Relaxed structures: Pt(111) on BiOCl(001) (matlockite structure)

The metal film is strained to fit the substrate, and the learned potential PET-MAD placed it. DFT then relaxed the substrate's upper half and the film's two nearest planes, with the rest of the film rigid.

The strained film alone (48 Pt atoms), relaxed in r2SCAN+rVV10:
48
Lattice="3.8868 3.8868 0 -7.7737 11.6605 0 0 0 33.8551" pbc="T T F"
Pt 0.468 1.385 21.255
Pt 2.412 3.327 21.255
Pt -0.179 3.976 21.253
Pt -2.77 4.624 21.255
Pt 1.764 5.919 21.253
Pt -0.827 6.567 21.255
Pt -3.418 7.215 21.253
Pt -1.474 9.158 21.255
Pt -4.066 9.806 21.257
Pt -6.657 10.454 21.254
Pt -2.123 11.749 21.257
Pt -4.714 12.397 21.255
Pt -0.895 1.472 23.652
Pt 1.049 3.416 23.652
Pt -1.542 4.064 23.652
Pt 0.402 6.007 23.653
Pt -2.189 6.655 23.652
Pt -4.781 7.302 23.652
Pt -0.246 8.598 23.653
Pt -2.838 9.246 23.651
Pt -5.429 9.893 23.652
Pt -3.486 11.837 23.652
Pt -6.077 12.485 23.652
Pt -4.133 14.428 23.652
Pt 0.333 0.937 26.014
Pt 2.277 2.881 26.014
Pt -0.315 3.528 26.014
Pt 1.629 5.472 26.014
Pt -0.962 6.12 26.014
Pt -3.554 6.767 26.014
Pt 0.981 8.063 26.014
Pt -1.61 8.711 26.014
Pt -4.201 9.359 26.014
Pt -2.258 11.302 26.014
Pt -4.849 11.95 26.014
Pt -2.906 13.893 26.014
Pt 0.765 2.449 28.281
Pt -1.826 3.097 28.281
Pt 2.708 4.392 28.281
Pt 0.117 5.04 28.281
Pt -2.474 5.688 28.281
Pt -0.531 7.631 28.281
Pt -3.122 8.279 28.281
Pt -5.713 8.927 28.281
Pt -1.178 10.222 28.281
Pt -3.77 10.87 28.281
Pt -6.361 11.518 28.281
Pt -4.417 13.461 28.281

The substrate's slab alone (20 Bi, 20 Cl and 20 O atoms), relaxed in r2SCAN+rVV10:
60
Lattice="3.8868 3.8868 0 -7.7737 11.6605 0 0 0 33.8551" pbc="T T F"
Cl -1.946 3.884 5.5
Cl 1.941 3.884 5.5
Cl -1.946 7.771 5.5
Cl -5.833 11.658 5.5
Cl -1.946 11.658 5.5
Bi -0.002 1.941 6.869
Bi -0.002 5.828 6.869
Bi -3.889 9.715 6.869
Bi -0.002 9.715 6.869
Bi -3.889 13.602 6.869
O 1.941 1.941 8.122
O -0.002 3.884 8.122
O 3.885 3.884 8.122
O -1.945 5.828 8.122
O 1.942 5.828 8.122
O -3.888 7.771 8.122
O -0.002 7.771 8.122
O -5.832 9.715 8.122
O -1.945 9.715 8.122
O -3.888 11.658 8.122
Bi -1.946 3.884 9.376
Bi 1.941 3.884 9.376
Bi -1.946 7.771 9.376
Bi -5.833 11.658 9.376
Bi -1.946 11.658 9.376
Cl 0 1.943 10.712
Cl -3.887 5.83 10.712
Cl 0 5.83 10.712
Cl -3.887 9.717 10.712
Cl -3.887 13.604 10.712
Cl -1.943 3.887 12.913
Cl 1.943 3.887 12.913
Cl -1.943 7.774 12.913
Cl -5.83 11.661 12.913
Cl -1.943 11.661 12.913
Bi -0.001 1.941 14.247
Bi -0.001 5.828 14.247
Bi -3.888 9.715 14.247
Bi -0.001 9.715 14.247
Bi -3.888 13.601 14.247
O 1.942 1.941 15.5
O -0.001 3.885 15.5
O 3.886 3.885 15.5
O -1.945 5.828 15.5
O 1.942 5.828 15.5
O -3.888 7.772 15.5
O -0.001 7.772 15.5
O -5.832 9.715 15.5
O -1.945 9.715 15.5
O -3.888 11.659 15.5
Bi -1.945 3.885 16.752
Bi 1.942 3.885 16.752
Bi -1.945 7.771 16.752
Bi -5.832 11.658 16.752
Bi -1.945 11.658 16.752
Cl -0.001 1.941 18.121
Cl -0.001 5.828 18.121
Cl -3.888 9.715 18.121
Cl -0.001 9.715 18.121
Cl -3.888 13.602 18.121

The strained film alone (48 Pt atoms), relaxed in r2SCAN+rVV10:
48
Lattice="3.8868 3.8868 0 -7.7737 11.6605 0 0 0 33.8551" pbc="T T F"
Pt 0.636 1.827 20.188
Pt 2.579 3.77 20.188
Pt -0.012 4.418 20.188
Pt -2.603 5.066 20.188
Pt 1.932 6.362 20.188
Pt -0.66 7.009 20.188
Pt -3.251 7.657 20.188
Pt -1.307 9.601 20.188
Pt -3.899 10.248 20.188
Pt -6.49 10.896 20.188
Pt -1.955 12.192 20.188
Pt -4.547 12.84 20.188
Pt -0.888 1.405 22.548
Pt 1.056 3.348 22.548
Pt -1.536 3.996 22.548
Pt 0.408 5.94 22.548
Pt -2.183 6.587 22.548
Pt -4.775 7.235 22.548
Pt -0.24 8.531 22.548
Pt -2.831 9.179 22.548
Pt -5.422 9.826 22.548
Pt -3.479 11.77 22.548
Pt -6.07 12.418 22.548
Pt -4.127 14.361 22.548
Pt 0.175 0.35 24.883
Pt 2.118 2.293 24.883
Pt -0.473 2.941 24.883
Pt 1.471 4.884 24.883
Pt -1.121 5.532 24.883
Pt -3.712 6.18 24.883
Pt 0.823 7.476 24.883
Pt -1.768 8.123 24.883
Pt -4.36 8.771 24.883
Pt -2.416 10.714 24.883
Pt -5.008 11.362 24.883
Pt -3.064 13.306 24.883
Pt 0.607 1.861 27.149
Pt 2.55 3.805 27.149
Pt -0.041 4.452 27.149
Pt -2.632 5.1 27.149
Pt 1.903 6.396 27.149
Pt -0.689 7.044 27.149
Pt -3.28 7.691 27.149
Pt -1.337 9.635 27.149
Pt -3.928 10.283 27.149
Pt -6.519 10.93 27.149
Pt -1.984 12.226 27.149
Pt -4.576 12.874 27.149
